Relaxed structures: F-43m AlP(110) on F-43m BP(110)

2 cells of AlP(110) on 3 of BP(110), with [001] along [1-1-2]; the film is strained by +1.5% and +1.5% in the plane and −0.7% along its normal. The learned potential PET-MAD placed the film on the substrate, for up to three pairs of terminations. DFT then relaxed up to 6 Å on each side of the interface, with the rest of the substrate held and the rest of the film rigid, and the same atoms of each slab alone.

The interface (20 Al, 42 B and 62 P atoms), relaxed in r2SCAN+rVV10:
124
Lattice="3.201 4.527 0 -6.4021 4.527 0 0 0 53.76" pbc="T T F"
P 0 1.087 6.868
P -3.201 5.614 6.868
P 0 5.614 6.868
B -1.599 2.029 7.338
B -4.801 6.556 7.338
B -1.599 6.556 7.338
B 0 0.004 8.586
P -4.801 3.427 8.609
P -1.6 3.427 8.609
P 1.601 3.427 8.609
B -3.201 4.531 8.586
B 0 4.531 8.586
P 0.001 1.128 10.206
B -1.599 2.262 10.219
P -3.2 5.655 10.206
P 0.001 5.655 10.206
B -4.801 6.789 10.219
B -1.6 6.789 10.219
B 0 0 11.813
P -4.802 3.395 11.813
P -1.601 3.395 11.813
P 1.601 3.395 11.813
B -3.201 4.527 11.813
B 0 4.527 11.813
P 0 1.132 13.413
B -1.6 2.264 13.413
B 1.6 2.263 13.413
P -3.201 5.659 13.413
P 0 5.659 13.413
B -1.601 6.79 13.413
B 0 0 15.014
P -4.802 3.395 15.014
P -1.601 3.395 15.014
P 1.601 3.395 15.014
B -3.201 4.527 15.014
B 0 4.527 15.014
P 0 1.132 16.614
B -1.6 2.264 16.614
B 1.6 2.263 16.614
P -3.201 5.659 16.614
P 0 5.659 16.614
B -1.601 6.79 16.614
B 0 0 18.215
P -4.802 3.395 18.215
P -1.601 3.395 18.215
P 1.601 3.395 18.215
B -3.201 4.527 18.215
B 0 4.527 18.215
P 0 1.132 19.815
B -1.6 2.264 19.815
B 1.6 2.263 19.815
P -3.201 5.659 19.815
P 0 5.659 19.815
B -1.601 6.79 19.815
B 0 0 21.416
P -4.802 3.395 21.416
P -1.601 3.395 21.416
P 1.601 3.395 21.416
B -3.201 4.527 21.416
B 0 4.527 21.416
P 0.001 1.129 23.013
B -1.602 2.257 23.018
B 1.599 2.263 23.011
P -3.196 5.667 23.012
P -0.003 5.653 23.031
B -1.595 6.797 23.019
B -0.002 0.001 24.615
P -4.78 3.404 24.622
P -1.613 3.384 24.618
P 1.6 3.395 24.608
B -3.181 4.533 24.604
B -0.011 4.513 24.647
P -0.032 1.15 26.202
B -1.646 2.266 26.22
P -3.157 5.686 26.185
B -4.786 6.749 26.167
B -1.573 6.826 26.248
P 0.007 5.605 26.293
B -0.064 0.083 27.815
P 1.73 3.288 27.77
P -4.809 3.583 27.781
B -3.225 4.671 27.839
P -1.647 3.327 27.892
B -0.008 4.329 27.911
P -3.724 6.21 29.21
Al -1.026 1.341 29.322
P -0.052 5.121 29.702
Al -1.464 6.97 29.754
Al -1.122 3.851 31.437
P -0.338 1.645 31.54
P -3.579 3.746 31.458
Al -4.435 5.943 31.455
P -3.566 7.213 33.299
Al 1.99 4.932 33.355
P -0.393 4.978 33.383
Al -1.182 7.207 33.39
P -0.375 1.564 35.274
P -3.576 3.827 35.274
Al -1.184 3.815 35.274
Al -4.385 6.078 35.274
Al 2.017 4.947 37.193
P -0.375 4.959 37.193
P -3.576 7.223 37.193
Al -1.184 7.21 37.193
P -0.375 1.564 39.112
P -3.576 3.827 39.112
Al -1.184 3.815 39.112
Al -4.385 6.078 39.112
Al 2.017 4.947 41.031
P -0.375 4.959 41.031
P -3.576 7.223 41.031
Al -1.184 7.21 41.031
Al -1.191 3.804 42.928
Al -4.392 6.067 42.928
P -0.389 1.544 42.961
P -3.59 3.807 42.961
Al 2.015 4.944 44.938
P -0.377 4.958 44.861
P -3.578 7.221 44.861
Al -1.186 7.208 44.938
Al -1.425 3.484 46.34
Al -4.626 5.747 46.34
P -0.456 1.457 46.932
P -3.657 3.721 46.932

The strained slab of F-43m AlP(110) alone (20 Al and 20 P atoms), relaxed in r2SCAN+rVV10:
40
Lattice="3.201 4.527 0 -6.4021 4.527 0 0 0 30.72" pbc="T T F"
P -0.429 4.844 6.582
P -3.63 7.109 6.581
Al 1.802 4.607 7.173
Al -1.398 6.87 7.172
Al -1.16 3.802 8.575
Al -4.361 6.066 8.573
P -0.352 1.554 8.655
P -3.553 3.816 8.652
P -3.567 7.191 10.55
P -0.365 4.928 10.552
Al 2.033 4.924 10.586
Al -1.168 7.187 10.585
P -0.351 1.552 12.482
P -3.553 3.815 12.482
Al -1.161 3.802 12.482
Al -4.362 6.066 12.482
P -0.351 4.947 14.401
Al 2.04 4.934 14.401
P -3.553 7.21 14.401
Al -1.161 7.198 14.401
P -0.351 1.552 16.32
P -3.553 3.815 16.32
Al -1.161 3.802 16.32
Al -4.362 6.066 16.32
P -0.351 4.947 18.239
Al 2.04 4.934 18.239
P -3.553 7.21 18.239
Al -1.161 7.198 18.239
Al -1.168 3.791 20.136
Al -4.369 6.055 20.136
P -0.366 1.532 20.169
P -3.567 3.795 20.169
P -0.354 4.946 22.068
Al 2.038 4.932 22.146
P -3.555 7.209 22.068
Al -1.163 7.195 22.146
Al -1.402 3.471 23.548
Al -4.603 5.735 23.548
P -0.433 1.445 24.139
P -3.634 3.709 24.139
